Relaxed structures: β-Al0.5In0.5GaO3/β-AlIn0.5Ga0.5O3 on β-Al0.25In0.5Ga1.25O3(010)

Each layer is strained to the substrate's lattice, and an alloy is one ordered cell. In a superlattice, the layers' middles were held while the interfaces relaxed.

Bulk beta-Al0.5In0.5GaO3, strained in its (010) plane (Al0.5In0.5GaO3), relaxed in r2SCAN:
{"group": "P2/m", "cell": {"a": 5.89, "b": 3.091, "c": 12.562, "beta": 102.87}, "sites": [["Al", "2n", 0.2013, 0.5, 0.3525], ["Ga", "2m", 0.2901, 0, 0.5852], ["Ga", "2n", 0.3001, 0.5, 0.0968], ["In", "2m", 0.1691, 0, 0.8363], ["O", "2m", 0.042, 0, 0.6584], ["O", "2m", 0.2429, 0, 0.014], ["O", "2m", 0.3935, 0, 0.3497], ["O", "2n", 0.0977, 0.5, 0.191], ["O", "2n", 0.2455, 0.5, 0.5027], ["O", "2n", 0.4006, 0.5, 0.8286]]}

Bulk beta-AlIn0.5Ga0.5O3, strained in its (010) plane (AlIn0.5Ga0.5O3), relaxed in r2SCAN:
{"group": "P2/m", "cell": {"a": 5.89, "b": 3.055, "c": 12.562, "beta": 102.87}, "sites": [["Al", "2m", 0.2895, 0, 0.5836], ["Al", "2n", 0.2049, 0.5, 0.3576], ["Ga", "2n", 0.2996, 0.5, 0.0969], ["In", "2m", 0.1666, 0, 0.8332], ["O", "2m", 0.0472, 0, 0.654], ["O", "2m", 0.2413, 0, 0.0124], ["O", "2m", 0.402, 0, 0.3567], ["O", "2n", 0.1021, 0.5, 0.1942], ["O", "2n", 0.2476, 0.5, 0.509], ["O", "2n", 0.4018, 0.5, 0.8271]]}

A superlattice of the two layers (21 Al, 21 Ga, 14 In and 84 O atoms), relaxed in r2SCAN:
140
Lattice="5.89 0 0 -2.7976 12.2465 0 0 0 21.5106" pbc="T T T"
O 0.212 1.82 0.004
O 2.743 1.929 0.009
In 2.989 4.112 0.013
O 0.154 5.969 0.017
O 2.932 6.292 0.017
In 0.088 8.159 0.014
O 0.292 10.348 0.011
O 2.92 10.472 0.005
O 4.377 0.042 1.546
Al 1.352 1.784 1.543
O 1.593 8.483 1.541
Al 1.755 10.457 1.54
O -1.292 12.18 1.495
O 1.498 3.78 1.552
O 4.386 4.02 1.551
Ga 0.047 4.942 1.553
Ga 3.04 7.313 1.555
O -1.299 8.23 1.557
Ga 4.417 1.043 3.093
O 0.214 1.826 3.087
O 2.747 1.933 3.087
In 2.997 4.115 3.092
O 0.152 5.959 3.096
O 2.931 6.293 3.094
In 0.094 8.138 3.093
O 0.344 10.313 3.098
O 2.886 10.416 3.09
Ga -1.321 11.213 3.078
O 4.384 0.033 4.636
Al 1.347 1.806 4.636
O 1.505 3.784 4.636
O 4.385 4.024 4.636
Ga 0.049 4.938 4.636
Ga 3.043 7.309 4.636
O -1.293 8.222 4.636
O 1.588 8.462 4.636
Al 1.746 10.44 4.636
O -1.291 12.214 4.636
Ga 4.415 1.043 6.181
O 0.207 1.841 6.181
O 2.749 1.94 6.181
In 3 4.118 6.181
O 0.155 5.952 6.181
O 2.938 6.294 6.181
In 0.092 8.128 6.181
O 0.343 10.306 6.181
O 2.885 10.406 6.181
Ga -1.323 11.204 6.181
O 4.381 0.038 7.73
Al 1.346 1.799 7.728
O 1.5 3.779 7.727
O 4.385 4.02 7.726
Ga 0.047 4.937 7.724
Ga 3.046 7.31 7.724
O -1.292 8.226 7.726
O 1.592 8.467 7.727
Al 1.746 10.447 7.727
O -1.29 12.209 7.73
Ga 4.413 1.034 9.285
O 0.212 1.815 9.277
O 2.744 1.926 9.272
In 2.993 4.107 9.267
O 0.158 5.958 9.264
O 2.934 6.288 9.264
In 0.099 8.139 9.268
O 0.347 10.32 9.273
O 2.879 10.432 9.277
Ga -1.322 11.211 9.285
Al 1.343 1.775 10.824
O 1.496 3.764 10.816
O 4.391 4.016 10.799
Ga 0.051 4.937 10.803
Ga 3.041 7.309 10.803
O -1.299 8.231 10.799
O 1.596 8.482 10.816
Al 1.748 10.472 10.824
O 4.38 0.071 10.865
O -1.289 12.175 10.865
O 0.17 1.779 12.35
O 2.797 1.9 12.345
In 3.001 4.092 12.34
O 0.156 5.965 12.337
O 2.935 6.28 12.337
In 0.092 8.154 12.34
O 0.294 10.346 12.344
O 2.921 10.468 12.35
Al 4.417 1.032 12.358
Al -1.325 11.213 12.357
O 4.379 0.107 13.875
Al 1.339 1.751 13.873
O 1.492 3.749 13.873
O 4.397 4.011 13.872
Ga 0.055 4.938 13.87
Ga 3.037 7.309 13.87
O -1.305 8.236 13.872
O 1.6 8.497 13.872
Al 1.753 10.495 13.874
O -1.288 12.14 13.875
Al 4.416 1.024 15.4
O 0.177 1.754 15.4
O 2.792 1.886 15.4
In 2.994 4.081 15.4
O 0.16 5.971 15.4
O 2.933 6.275 15.4
In 0.098 8.166 15.4
O 0.3 10.361 15.4
O 2.916 10.492 15.4
Al -1.324 11.223 15.4
O 4.378 0.11 16.928
Al 1.34 1.744 16.928
O 1.488 3.745 16.928
O 4.397 4.006 16.928
Ga 0.053 4.936 16.928
Ga 3.04 7.31 16.928
O -1.304 8.24 16.928
O 1.604 8.502 16.928
Al 1.753 10.502 16.928
O -1.286 12.136 16.928
Al 4.418 1.032 18.444
O 0.178 1.764 18.455
O 2.794 1.892 18.463
In 2.996 4.091 18.458
O 0.153 5.97 18.458
O 2.93 6.282 18.46
In 0.095 8.163 18.457
O 0.297 10.353 18.451
O 2.923 10.477 18.451
Al -1.322 11.22 18.456
O 4.377 0.074 19.934
Al 1.35 1.76 19.977
O 1.494 3.766 19.978
O 4.391 4.016 19.995
Ga 0.05 4.941 19.992
Ga 3.037 7.314 19.991
O -1.304 8.235 19.989
O 1.598 8.499 19.99
Al 1.759 10.481 19.981
O -1.29 12.143 19.984
Ga 4.414 1.043 21.507
Al -1.325 11.221 21.507
